Relaxed structures from a DFT study of the aqueous oxidation of the Ge-Si bond of GeH(SiH3)F-SiH3 (a cluster model of SiGe) by peracetic acid; 3 further explicit waters, multistep oxidation

They can include metastable forms and fragments. Learned potentials proposed many of the starting structures.

The reactants' complex (2 C, 1 F, 1 Ge, 17 H, 6 O and 2 Si atoms, singlet), relaxed in B3LYP-D4 in a continuum of water:
29
pbc="F F F"
F -1.179 -2.615 0.119
Ge -0.995 -0.778 0.35
Si -2.659 -0.282 2.005
Si -1.345 0.049 -1.873
O 1.562 2.311 -0.566
O 1.507 2.542 0.844
C 0.286 2.323 1.377
C 0.299 2.589 2.85
O -0.67 1.942 0.731
O 2.831 0.033 -0.613
O 2.092 -1.587 -2.656
O 0.413 -3.605 -1.87
H 0.451 -0.737 0.873
H -2.017 0.228 3.24
H -3.414 -1.522 2.32
H -3.596 0.737 1.472
H -1.784 -1.081 -2.731
H -0.106 0.638 -2.431
H -2.414 1.076 -1.837
H 1.638 -1.08 -3.345
H 1.202 3.123 3.168
H 0.249 1.616 3.364
H -0.603 3.16 3.113
H 2.59 -0.439 0.199
H -0.194 -3.302 -1.161
H 1.453 -2.296 -2.393
H 2.042 1.414 -0.606
H 2.531 -0.563 -1.351
H -0.17 -3.894 -2.589

The products' complex (2 C, 1 F, 1 Ge, 17 H, 6 O and 2 Si atoms, singlet), relaxed in B3LYP-D4 in a continuum of water:
29
pbc="F F F"
F 3.277 1.831 -1.01
Ge 1.795 0.789 -0.884
Si 2.597 -1.439 -0.531
Si 1.465 1.541 2.2
O 1.042 1.508 0.6
O -0.381 -0.958 -0.936
C -1.206 -0.763 -1.838
C -1.303 -1.648 -3.043
O -2.029 0.257 -1.831
O -1.03 -1.37 1.739
O -1.674 1.922 0.086
O -2.646 0.742 2.356
H 0.952 1.285 -2.058
H 1.885 -2.021 0.628
H 2.361 -2.22 -1.765
H 4.052 -1.36 -0.249
H 0.236 1.794 2.984
H 2.063 0.24 2.594
H 2.449 2.622 2.453
H -0.708 1.876 0.261
H -0.645 -1.222 -3.821
H -2.327 -1.674 -3.441
H -0.947 -2.658 -2.804
H -0.204 -1.525 2.222
H -0.757 -1.177 0.817
H -2.085 1.563 0.913
H -1.875 0.888 -1.027
H -2.313 1.212 3.136
H -2.043 -0.036 2.249

An intermediate (2 C, 1 F, 1 Ge, 17 H, 6 O and 2 Si atoms, singlet), relaxed in B3LYP-D4 in a continuum of water:
29
pbc="F F F"
F 0.199 2.433 0.738
Ge 1.787 1.556 1.226
Si 1.489 1.443 3.611
Si 2.36 -0.502 0.108
O 0.545 -0.456 -0.502
O 0.278 -1.587 -1.379
C -0.428 -1.265 -2.458
C -0.623 -2.439 -3.368
O -0.866 -0.142 -2.681
O -1.515 1.776 -1.055
O -3.23 0.687 0.415
O -1.355 -0.928 1.426
H 2.792 2.676 0.856
H 1.291 2.795 4.196
H 2.674 0.807 4.24
H 0.288 0.613 3.895
H 3.734 -0.226 0.789
H 2.866 -0.527 -1.293
H 2.14 -1.83 0.748
H -3.886 0.165 -0.074
H -0.195 -3.358 -2.951
H -1.701 -2.567 -3.547
H -0.143 -2.207 -4.331
H -0.801 2.033 -0.401
H -1.019 -0.613 2.279
H -2.623 0.027 0.857
H -1.145 1.035 -1.638
H -2.286 1.343 -0.483
H -0.629 -0.741 0.778

A reactant or product on its own (1 F, 1 Ge, 7 H, 1 O and 2 Si atoms, singlet), relaxed in B3LYP-D4 in a continuum of water:
12
pbc="F F F"
F -0.76 -2.481 -0.045
Ge 0.536 -1.274 0.295
Si 1.016 -0.205 -1.801
O -0.282 -0.168 1.448
Si -1.151 1.232 1.4
H 1.555 -2.059 1.127
H -0.272 0.23 -2.39
H 1.899 0.954 -1.537
H 1.688 -1.199 -2.669
H -2.602 0.937 1.49
H -0.748 2.076 2.55
H -0.88 1.957 0.131
